Relaxed structures from a DFT study of an O vacancy near the interface of orthorhombic Hf0.5Zr0.5O2(100) on amorphous SiO2

They can include metastable forms and reference structures, such as a clean host or a free molecule. Learned potentials proposed many of the starting structures, and made any amorphous part.

A periodic cell (Hf25O173Si37Zr25, charge +1, net moment 1 μB), relaxed in r2SCAN:
260
Lattice="11.3069 0 0 0.0483 11.343 0 0 0 25.8547" pbc="T T T"
O 2.979 5.971 0.047
O 9.694 7.893 0.02
O 11.156 10.22 0.041
O 6.72 1.295 0.141
O 4.981 7.686 0.212
O 9.227 2.073 0.266
O 5.275 4.214 0.279
O 0.424 6.786 0.291
O 7.295 8.862 0.275
O 2.41 10.906 0.349
Zr 2.344 1.801 0.967
Zr 9.28 4.094 1.047
Hf 1.249 5.056 1.028
Hf 3.555 9.28 1.016
Zr 11.295 8.563 1.207
Zr 4.687 5.853 1.257
Zr 6.792 10.743 1.251
Hf 5.799 2.744 1.417
Hf 8.23 7.374 1.395
Hf 10.427 0.591 1.456
O 4.175 1.615 1.822
O 8.738 10.812 1.793
O 11.02 3.792 1.894
O 6.591 6.253 1.889
O 1.879 8.463 1.862
O 7.612 3.341 2.271
O 5.298 10.068 2.372
O 0.877 1.065 2.464
O 2.034 3.334 2.511
O 3.083 5.545 2.498
O 8.901 5.591 2.613
O 4.171 7.86 2.631
O 9.891 7.924 2.564
O 6.43 1.014 2.748
O 10.987 10.24 2.687
O 5.215 4.105 2.949
O 0.686 6.2 2.933
O 9.753 1.724 3.04
O 7.489 8.669 2.965
O 2.984 10.729 3.021
Zr 7.055 5.128 3.642
Zr 2.425 7.341 3.619
Zr 4.547 0.482 3.662
Zr 0.269 2.842 3.68
Zr 9.238 9.675 3.749
Hf 5.655 8.576 3.947
Hf 7.93 1.796 4.006
Hf 3.4 4.083 4.002
Hf 10.301 6.313 4.042
Hf 1.233 10.863 3.996
O 3.516 2.007 4.484
O 10.355 4.257 4.526
O 5.823 6.529 4.463
O 1.235 8.791 4.48
O 8.101 11.122 4.528
O 0.498 1.263 5.039
O 7.293 3.539 4.987
O 5.071 10.319 5.025
O 2.76 5.803 5.062
O 9.569 8.08 5.069
O 8.457 5.819 5.223
O 3.935 8.079 5.245
O 6.18 1.288 5.345
O 1.673 3.547 5.253
O 10.71 10.372 5.284
O 9.174 2.014 5.723
O 4.691 4.255 5.693
O 0.2 6.529 5.72
O 6.978 8.815 5.651
O 2.497 11.087 5.693
Zr 2.311 1.797 6.317
Zr 9.102 4.076 6.306
Zr 4.573 6.342 6.284
Zr 0.069 8.631 6.299
Zr 6.85 10.888 6.308
Hf 10.352 0.632 6.632
Hf 8.112 7.424 6.606
Hf 3.651 9.674 6.623
Hf 5.838 2.877 6.664
Hf 1.355 5.134 6.67
O 6.422 6.234 7.101
O 1.927 8.564 7.12
O 4.136 1.741 7.197
O 10.944 3.981 7.165
O 8.677 10.835 7.172
O 0.821 1.126 7.607
O 9.888 7.952 7.646
O 7.608 3.433 7.692
O 3.134 5.663 7.672
O 5.401 10.234 7.666
O 8.774 5.687 7.846
O 11.029 10.22 7.841
O 1.987 3.394 7.95
O 4.278 7.98 7.859
O 6.522 1.159 7.991
O 0.749 6.268 8.344
O 7.505 8.566 8.317
O 9.754 1.765 8.41
O 5.226 3.957 8.417
O 3.058 10.822 8.369
Zr 6.935 5.222 8.924
Zr 2.506 7.436 8.893
Zr 9.208 9.743 8.909
Zr 4.747 0.642 8.992
Zr 0.173 2.892 8.974
Hf 10.206 6.427 9.192
Hf 1.216 10.832 9.162
Hf 5.697 8.709 9.305
Hf 7.926 1.931 9.365
Hf 3.42 4.037 9.371
O 1.206 8.774 9.646
O 5.692 6.614 9.68
O 10.301 4.365 9.819
O 3.522 1.973 9.997
O 8.276 11.286 9.966
O 0.616 1.22 10.126
O 9.604 8.163 10.238
O 2.727 5.83 10.259
O 5.146 10.465 10.275
O 7.297 3.709 10.41
O 8.404 5.989 10.406
O 10.707 10.39 10.374
O 3.889 8.21 10.543
O 1.597 3.554 10.639
O 6.183 1.461 10.653
O 7.031 8.964 10.932
O 11.31 6.559 11.021
O 9.167 2.218 11.145
O 4.659 4.304 11.06
O 2.254 10.845 11.131
Zr 2.176 1.559 11.541
Zr 9.036 4.295 11.508
Zr 4.451 6.415 11.465
Zr 0.142 8.679 11.461
Hf 10.011 0.43 11.684
Zr 6.743 10.969 11.711
Hf 8.243 7.577 11.847
Hf 1.232 5.285 11.872
Hf 5.9 3.055 12.142
O 6.384 6.41 12.159
O 1.84 8.235 12.292
Hf 3.359 9.523 12.336
O 10.868 4.013 12.513
O 0.273 1.502 12.631
O 8.476 11.128 12.598
O 3.007 5.83 12.854
O 9.893 8.213 12.891
O 3.478 0.994 12.98
O 8.781 5.833 13
O 10.995 10.351 12.953
O 5.175 10.399 13.119
O 6.089 1.281 13.172
O 7.45 3.836 13.238
O 4.614 7.776 13.19
O 1.899 3.297 13.277
Si 0.283 2.9 13.423
O 7.291 8.329 13.526
O 4.531 3.436 13.596
Si 6.109 7.277 13.577
Si 4.795 0.514 13.817
O 0.794 5.873 13.789
Si 10.342 9.31 14.029
Si 7.814 5.183 14.159
O 2.697 9.881 14.187
Si 2.271 6.144 14.348
Si 3.159 3.524 14.408
O 6.491 6.06 14.621
O 0.304 8.734 14.831
O 11.043 2.728 14.879
O 9.204 9.648 15.124
O 2.883 4.903 15.196
O 2.533 7.465 15.215
Si 1.869 8.951 15.206
O 4.741 0.671 15.441
O 2.848 2.357 15.49
O 8.7 5.001 15.489
O 0.359 0.316 15.973
Si 11.07 1.795 16.198
Si 4.082 1.836 16.396
O 9.501 7.39 16.434
O 5.046 3.151 16.544
O 9.513 1.615 16.582
Si 9.201 8.982 16.619
Si 9.413 5.802 16.72
O 1.774 9.579 16.717
O 10.812 5.05 17.046
Si 0.534 10.527 17.156
O 0.556 2.66 17.308
O 7.487 3.085 17.335
O 7.77 9.199 17.397
O 10.437 9.714 17.396
Si 6.025 3.595 17.754
O 3.654 1.422 17.912
Si 8.707 2.191 17.853
Si 11.093 3.842 18.108
O 6.077 5.179 18.114
O 8.627 5.596 18.1
O 0.769 0.039 18.506
O 8.119 0.933 18.659
O 9.743 3.124 18.695
Si 7.068 8.957 18.867
Si 7.313 5.842 18.966
O 5.544 2.785 19.07
O 7.272 7.413 19.239
O 5.46 9.142 19.173
O 0.688 4.361 19.316
Si 4.237 1.885 19.376
O 1.301 6.939 19.689
O 7.821 9.957 19.892
Si 8.449 0.072 19.978
Si 0.314 10.993 19.994
O 0.585 9.421 20.076
O 4.697 0.577 20.182
O 10.068 11.278 20.185
O 3.287 2.696 20.432
O 7.448 5.099 20.387
Si 1.157 5.469 20.359
O 3.103 8.755 20.453
Si 1.561 8.269 20.582
Si 4.713 8.849 20.605
O 2.6 5.127 20.973
O 1.018 0.492 21.138
O 7.891 0.906 21.22
O 5.053 4.441 21.224
O 5.273 7.5 21.313
Si 3.556 3.947 21.464
O 0.146 5.558 21.627
Si 6.574 4.668 21.665
O 5.088 9.973 21.721
Si 4.686 0.194 21.759
O 1.048 7.971 22.099
O 7.192 3.301 22.228
O 3.26 0.419 22.431
Si 7.206 1.713 22.397
Si 1.688 0.673 22.579
O 5.731 1.094 22.61
O 6.549 5.813 22.817
Si 0.449 6.629 22.808
Si 5.527 7.07 22.853
O 3.386 3.691 23.07
O 1.408 2.142 23.212
O 4.129 6.735 23.576
O 8.146 1.516 23.706
O 10.414 6.731 23.698
O 6.234 8.248 23.741
O 1.176 10.927 23.663
O 1.643 6.208 23.803
Si 2.535 2.859 24.174
Si 2.864 6.946 24.58
O 3.331 1.741 25.018
O 2.695 8.461 25.133
Si 8.176 1.184 25.246
Si 5.933 8.705 25.239
Si 10.235 6.375 25.279
Si 1.085 11.07 25.252
O 1.908 3.571 25.569
O 10.773 4.781 25.566
O 5.262 10.146 25.599
O 0.512 1.194 25.785
O 8.662 5.777 25.846

A periodic cell (Hf25O173Si37Zr25), relaxed in r2SCAN:
260
Lattice="11.3069 0 0 0.0483 11.343 0 0 0 25.8547" pbc="T T T"
O 9.688 8.002 0.003
O 11.143 10.258 0.007
O 6.775 1.035 0.148
O 2.901 5.957 0.125
O 4.95 7.626 0.224
O 7.255 8.845 0.233
O 5.087 4.147 0.3
O 0.367 6.807 0.294
O 2.384 10.911 0.36
Hf 1.11 4.994 0.946
Zr 2.395 1.81 0.967
Zr 9.113 4.222 0.994
Hf 3.539 9.288 1.025
Zr 11.286 8.616 1.189
Hf 5.992 2.737 1.284
Zr 4.671 5.796 1.275
Zr 6.817 10.686 1.256
Hf 10.393 0.588 1.397
Hf 8.22 7.435 1.4
O 4.259 1.648 1.743
O 10.907 3.654 1.776
O 8.777 10.678 1.759
O 6.596 6.229 1.863
O 1.854 8.45 1.868
O 0.889 1.097 2.435
O 2.008 3.407 2.441
O 7.665 3.36 2.447
O 5.293 10.103 2.39
O 3.168 5.591 2.612
O 8.877 5.647 2.592
O 4.146 7.933 2.648
O 9.905 7.941 2.561
O 6.482 1.034 2.73
O 11.018 10.257 2.667
O 5.257 4.078 2.941
O 0.674 6.119 2.913
O 9.72 1.636 3.021
O 7.463 8.68 2.969
O 2.99 10.785 2.999
Zr 4.589 0.537 3.595
Zr 0.244 2.858 3.593
Zr 2.416 7.338 3.606
Zr 7.027 5.138 3.652
Zr 9.251 9.711 3.725
Hf 7.92 1.839 4.021
Hf 3.42 4.096 3.993
Hf 10.297 6.32 4.02
Hf 5.626 8.614 3.952
Hf 1.239 10.903 3.962
O 3.487 2.009 4.439
O 10.31 4.249 4.488
O 5.794 6.553 4.462
O 1.225 8.807 4.474
O 8.08 11.123 4.522
O 0.481 1.298 5.006
O 5.046 10.365 5.018
O 7.272 3.579 5.065
O 2.747 5.826 5.102
O 9.557 8.105 5.059
O 1.663 3.57 5.22
O 8.458 5.845 5.219
O 6.168 1.317 5.327
O 3.921 8.105 5.253
O 10.701 10.399 5.264
O 9.162 2.034 5.734
O 4.675 4.268 5.697
O 0.183 6.536 5.708
O 6.946 8.83 5.668
O 2.453 11.099 5.703
Zr 2.297 1.819 6.275
Zr 9.095 4.102 6.296
Zr 4.562 6.367 6.278
Zr 0.066 8.651 6.267
Zr 6.839 10.909 6.285
Hf 10.352 0.65 6.606
Hf 8.11 7.446 6.59
Hf 3.638 9.703 6.606
Hf 5.844 2.901 6.662
Hf 1.359 5.146 6.652
O 6.419 6.245 7.1
O 1.917 8.577 7.12
O 4.124 1.755 7.176
O 10.94 3.993 7.153
O 8.668 10.852 7.167
O 0.813 1.15 7.587
O 9.885 7.974 7.64
O 7.617 3.451 7.72
O 3.136 5.675 7.688
O 5.392 10.254 7.657
O 8.771 5.71 7.844
O 11.027 10.239 7.825
O 1.983 3.412 7.939
O 4.269 8.001 7.858
O 6.518 1.18 7.979
O 0.744 6.282 8.338
O 7.503 8.582 8.323
O 9.754 1.773 8.416
O 5.226 3.972 8.42
O 3.052 10.838 8.37
Zr 6.934 5.243 8.917
Zr 2.496 7.454 8.88
Zr 9.208 9.762 8.89
Zr 4.737 0.663 8.967
Zr 0.166 2.907 8.953
Hf 1.208 10.85 9.144
Hf 10.203 6.448 9.182
Hf 5.69 8.729 9.29
Hf 7.921 1.953 9.356
Hf 3.412 4.061 9.356
O 1.196 8.791 9.644
O 5.685 6.632 9.68
O 10.3 4.381 9.82
O 3.518 1.991 9.989
O 8.272 11.3 9.968
O 0.626 1.238 10.108
O 9.598 8.183 10.236
O 2.718 5.849 10.26
O 5.143 10.487 10.261
O 7.293 3.73 10.419
O 8.404 6.005 10.407
O 10.704 10.411 10.368
O 3.883 8.23 10.544
O 6.178 1.483 10.639
O 1.595 3.57 10.641
O 7.014 8.974 10.94
O 11.305 6.574 11.02
O 9.158 2.232 11.147
O 4.651 4.32 11.057
O 2.249 10.859 11.127
Zr 2.173 1.575 11.527
Zr 9.037 4.309 11.506
Zr 4.447 6.431 11.457
Zr 0.134 8.697 11.455
Hf 9.992 0.439 11.679
Zr 6.737 10.987 11.69
Hf 8.235 7.589 11.842
Hf 1.224 5.294 11.864
Hf 5.899 3.073 12.127
O 6.382 6.409 12.158
O 1.832 8.252 12.289
Hf 3.356 9.537 12.315
O 10.863 4.016 12.525
O 0.265 1.506 12.618
O 8.463 11.136 12.601
O 3.002 5.831 12.847
O 9.889 8.215 12.89
O 3.471 1.005 12.978
O 8.778 5.84 13.009
O 10.974 10.36 12.96
O 5.171 10.41 13.104
O 6.084 1.294 13.152
O 7.447 3.841 13.243
O 4.613 7.778 13.187
O 1.891 3.288 13.295
Si 0.274 2.894 13.427
O 7.288 8.327 13.531
O 4.529 3.441 13.595
Si 6.105 7.276 13.575
Si 4.795 0.525 13.802
O 0.791 5.876 13.789
Si 10.335 9.306 14.033
Si 7.811 5.185 14.164
O 2.703 9.887 14.176
Si 2.272 6.142 14.338
Si 3.16 3.521 14.412
O 6.487 6.061 14.624
O 0.308 8.738 14.825
O 11.022 2.697 14.879
O 9.203 9.612 15.148
O 2.882 4.904 15.194
O 2.54 7.464 15.201
Si 1.879 8.949 15.186
O 4.764 0.681 15.428
O 2.873 2.364 15.513
O 8.684 4.995 15.507
O 0.362 0.294 15.967
Si 11.068 1.769 16.203
Si 4.116 1.835 16.404
O 9.533 7.354 16.457
O 9.521 1.573 16.625
O 5.077 3.153 16.569
Si 9.225 8.943 16.643
Si 9.415 5.768 16.745
O 1.797 9.564 16.703
O 10.813 5.006 17.055
Si 0.555 10.504 17.147
O 0.567 2.632 17.307
O 7.519 3.071 17.363
O 10.464 9.686 17.401
O 7.809 9.13 17.457
Si 6.057 3.579 17.787
O 3.706 1.384 17.914
Si 8.723 2.162 17.897
Si 11.113 3.809 18.123
O 8.65 5.573 18.14
O 6.114 5.156 18.186
O 0.805 0.008 18.496
O 8.118 0.927 18.726
O 9.772 3.092 18.727
Si 7.117 8.902 18.936
O 5.581 2.744 19.084
Si 7.359 5.794 19.052
O 5.503 9.065 19.21
O 0.717 4.331 19.324
Si 4.283 1.835 19.387
O 7.341 7.367 19.355
O 1.339 6.897 19.686
O 7.843 9.94 19.941
Si 8.477 0.056 20.036
O 0.59 9.366 20.042
Si 0.345 10.946 19.978
O 4.764 0.541 20.202
O 10.104 11.247 20.164
O 3.308 2.645 20.419
Si 1.206 5.432 20.369
O 3.118 8.744 20.428
O 7.495 5.01 20.454
Si 1.586 8.238 20.567
Si 4.725 8.794 20.631
O 2.665 5.087 20.943
O 1.075 0.419 21.115
O 7.983 0.875 21.308
O 5.114 4.313 21.26
O 5.219 7.424 21.347
Si 3.591 3.888 21.46
O 0.201 5.531 21.642
Si 6.623 4.564 21.744
O 5.102 9.921 21.737
Si 4.742 0.154 21.783
O 1.093 7.948 22.09
O 3.304 0.412 22.422
O 7.26 3.222 22.355
Si 7.301 1.62 22.542
Si 1.726 0.642 22.56
O 5.799 1.015 22.65
O 6.537 5.75 22.85
Si 0.467 6.626 22.814
Si 5.492 6.99 22.887
O 1.399 2.121 23.142
O 3.377 3.662 23.059
O 4.108 6.646 23.633
O 10.416 6.791 23.669
O 6.183 8.196 23.743
O 1.213 10.919 23.659
O 8.209 1.309 23.841
O 1.624 6.19 23.84
Si 2.497 2.834 24.142
Si 2.846 6.911 24.642
O 3.276 1.703 24.976
O 2.681 8.441 25.144
Si 5.871 8.659 25.24
Si 1.081 11.11 25.241
Si 10.202 6.471 25.26
Si 8.266 1.643 25.432
O 1.861 3.563 25.504
O 10.687 4.833 25.533
O 5.182 10.081 25.614
O 7.75 3.212 25.709
O 0.502 1.229 25.765
O 8.632 5.935 25.806

A periodic cell (Hf25O173Si37Zr25, charge +1, net moment 1 μB), relaxed in r2SCAN:
260
Lattice="11.3069 0 0 0.0483 11.343 0 0 0 25.8547" pbc="T T T"
O 3.026 5.932 0.023
O 6.495 1.286 0.08
O 0.549 6.857 0.23
O 5.084 7.672 0.194
O 9.798 7.953 0.16
O 7.395 8.903 0.198
O 8.739 0.28 0.285
O 5.33 4.279 0.278
O 11.342 10.055 0.265
O 2.511 10.929 0.34
Hf 3.649 9.268 0.915
Zr 2.354 1.775 0.992
Zr 9.209 4.237 0.987
Hf 1.235 5.049 0.955
Zr 6.841 10.752 1.242
Zr 4.692 5.868 1.29
Hf 5.844 2.78 1.368
Hf 8.216 7.443 1.402
Hf 10.437 0.398 1.46
Zr 0.053 8.38 1.477
O 4.184 1.748 1.875
O 10.985 3.856 1.867
O 6.591 6.326 1.932
O 1.989 8.614 1.91
O 7.585 3.399 2.339
O 5.202 10.157 2.299
O 0.864 1.047 2.473
O 2.002 3.346 2.494
O 2.997 5.592 2.492
O 8.863 5.64 2.629
O 4.23 7.848 2.603
O 6.519 0.997 2.693
O 9.749 7.945 2.702
O 0.608 6.475 2.839
O 7.394 8.909 2.841
O 10.819 10.245 2.799
O 9.684 1.698 2.875
O 5.183 4.218 2.934
O 2.963 10.893 3.141
Zr 4.567 0.55 3.642
Zr 0.23 2.837 3.602
Zr 2.468 7.399 3.616
Zr 7.038 5.172 3.661
Hf 5.633 8.651 3.912
Zr 9.115 9.619 3.949
Hf 7.937 1.874 3.981
Hf 3.376 4.113 3.986
Hf 1.197 10.891 4.035
Hf 10.276 6.314 4.069
O 3.528 2.064 4.513
O 10.345 4.264 4.5
O 5.866 6.638 4.5
O 1.219 8.817 4.483
O 8.133 11.231 4.536
O 0.455 1.289 5.032
O 7.279 3.584 5.017
O 5.092 10.36 5.019
O 2.767 5.843 5.052
O 1.644 3.58 5.229
O 8.455 5.835 5.247
O 9.608 8.033 5.163
O 3.924 8.139 5.223
O 6.165 1.344 5.307
O 10.697 10.362 5.365
O 7.152 8.921 5.533
O 9.191 2.056 5.695
O 4.694 4.315 5.682
O 0.227 6.528 5.708
O 2.444 11.116 5.75
Zr 2.3 1.837 6.304
Zr 9.103 4.094 6.315
Zr 4.571 6.386 6.275
Zr 0.088 8.632 6.339
Zr 6.854 10.965 6.297
Hf 10.347 0.662 6.641
Hf 8.113 7.446 6.637
Hf 3.648 9.724 6.627
Hf 5.828 2.924 6.652
Hf 1.366 5.15 6.669
O 6.415 6.282 7.113
O 1.947 8.589 7.131
O 4.128 1.771 7.192
O 10.946 4.015 7.171
O 8.67 10.879 7.192
O 0.814 1.16 7.612
O 5.413 10.266 7.641
O 7.604 3.465 7.694
O 3.142 5.696 7.674
O 9.889 7.976 7.683
O 1.993 3.421 7.944
O 8.769 5.717 7.862
O 4.285 8.016 7.852
O 11.027 10.246 7.877
O 6.523 1.198 7.973
O 0.752 6.304 8.341
O 7.495 8.603 8.298
O 9.748 1.805 8.408
O 5.225 3.986 8.414
O 3.068 10.842 8.389
Zr 6.934 5.245 8.933
Zr 2.515 7.463 8.9
Zr 9.211 9.772 8.923
Zr 4.75 0.676 8.982
Zr 0.179 2.917 8.974
Hf 10.212 6.448 9.208
Hf 1.22 10.855 9.174
Hf 5.696 8.736 9.305
Hf 7.926 1.957 9.368
Hf 3.422 4.065 9.374
O 5.694 6.642 9.688
O 1.208 8.795 9.655
O 10.303 4.386 9.827
O 3.525 1.998 9.997
O 8.273 11.313 9.972
O 0.621 1.245 10.128
O 2.731 5.856 10.265
O 9.601 8.187 10.252
O 5.162 10.495 10.255
O 7.301 3.731 10.411
O 8.407 6.008 10.42
O 10.708 10.416 10.398
O 6.181 1.487 10.646
O 1.599 3.58 10.633
O 3.894 8.239 10.551
O 7.034 8.98 10.931
O 11.315 6.58 11.028
O 4.663 4.327 11.06
O 2.25 10.861 11.146
O 9.166 2.235 11.153
Zr 2.18 1.581 11.54
Zr 9.041 4.311 11.518
Zr 4.455 6.44 11.473
Zr 0.139 8.701 11.472
Hf 10.008 0.449 11.709
Zr 6.742 10.988 11.705
Hf 1.239 5.306 11.88
Hf 8.244 7.592 11.858
Hf 5.903 3.073 12.141
O 6.386 6.418 12.17
O 1.836 8.248 12.304
Hf 3.347 9.539 12.358
O 10.875 4.028 12.521
O 0.281 1.518 12.637
O 8.467 11.143 12.608
O 3.013 5.85 12.861
O 9.903 8.211 12.899
O 3.478 1.01 12.977
O 8.785 5.843 13.017
O 10.979 10.362 12.983
O 5.173 10.412 13.109
O 6.085 1.295 13.167
O 7.455 3.845 13.235
O 4.619 7.787 13.204
O 1.916 3.32 13.259
Si 0.302 2.918 13.425
O 7.29 8.342 13.53
O 4.545 3.457 13.6
Si 6.114 7.284 13.59
Si 4.794 0.524 13.813
O 0.803 5.886 13.8
Si 10.343 9.299 14.05
Si 7.821 5.181 14.171
O 2.696 9.893 14.211
Si 3.169 3.541 14.403
Si 2.279 6.16 14.358
O 6.507 6.07 14.635
O 0.312 8.735 14.847
O 11.106 2.744 14.893
O 9.195 9.58 15.149
O 2.895 4.915 15.198
O 2.541 7.477 15.233
Si 1.872 8.962 15.235
O 4.725 0.662 15.436
O 2.847 2.368 15.471
O 8.7 4.953 15.5
O 0.347 0.293 15.983
Si 11.093 1.789 16.196
Si 4.052 1.816 16.396
O 9.522 1.65 16.534
O 9.537 7.312 16.47
O 5.043 3.098 16.599
Si 9.216 8.901 16.639
O 1.769 9.586 16.748
Si 9.413 5.725 16.752
O 10.809 4.977 17.094
Si 0.509 10.517 17.181
O 0.583 2.618 17.331
O 7.473 2.961 17.437
O 7.784 9.067 17.421
O 10.433 9.668 17.408
Si 6.01 3.466 17.846
O 3.556 1.387 17.884
Si 8.743 2.097 17.87
O 8.602 5.487 18.11
Si 11.103 3.771 18.155
O 6.061 5.041 18.244
O 0.671 0.055 18.531
O 8.27 0.75 18.607
O 9.765 3.025 18.735
Si 7.102 8.821 18.894
Si 7.33 5.709 19.045
O 5.505 2.588 19.111
O 5.494 9.009 19.157
O 7.316 7.286 19.312
Si 4.134 1.768 19.374
O 0.686 4.284 19.375
O 1.323 6.858 19.672
O 7.834 9.841 19.912
O 0.664 9.354 19.959
Si 0.307 10.911 20.021
Si 8.521 11.295 19.99
O 4.438 0.39 20.133
O 10.066 11.114 20.332
Si 1.191 5.409 20.384
O 3.154 8.646 20.425
O 3.249 2.626 20.45
O 7.498 4.936 20.451
Si 1.605 8.205 20.529
Si 4.758 8.738 20.594
O 2.659 5.08 20.955
O 7.83 0.872 21.124
O 1.028 0.364 21.185
O 5.106 4.269 21.292
O 5.323 7.394 21.309
Si 3.571 3.871 21.472
Si 4.598 0.07 21.717
Si 6.628 4.514 21.745
O 0.191 5.542 21.661
O 5.128 9.881 21.692
O 1.077 7.977 22.053
O 5.617 1.088 22.442
Si 7.157 1.559 22.386
O 7.252 3.167 22.374
O 3.228 0.209 22.524
Si 1.665 0.524 22.644
O 6.597 5.709 22.842
Si 0.484 6.661 22.802
Si 5.593 6.979 22.849
O 3.321 3.648 23.07
O 1.408 2.008 23.251
O 4.193 6.658 23.57
O 7.949 1.034 23.698
O 10.462 6.855 23.701
O 6.309 8.176 23.705
O 1.123 10.806 23.74
O 1.686 6.215 23.775
Si 2.503 2.803 24.178
Si 2.927 6.905 24.555
O 3.353 1.763 25.063
O 2.809 8.432 25.087
Si 7.982 1.417 25.242
Si 6.024 8.685 25.189
Si 10.285 6.5 25.281
Si 1.115 10.966 25.33
O 1.83 3.529 25.547
O 5.343 10.12 25.544
O 8.586 2.848 25.581
O 10.774 4.905 25.568
O 0.46 1.088 25.821
O 8.662 5.938 25.809
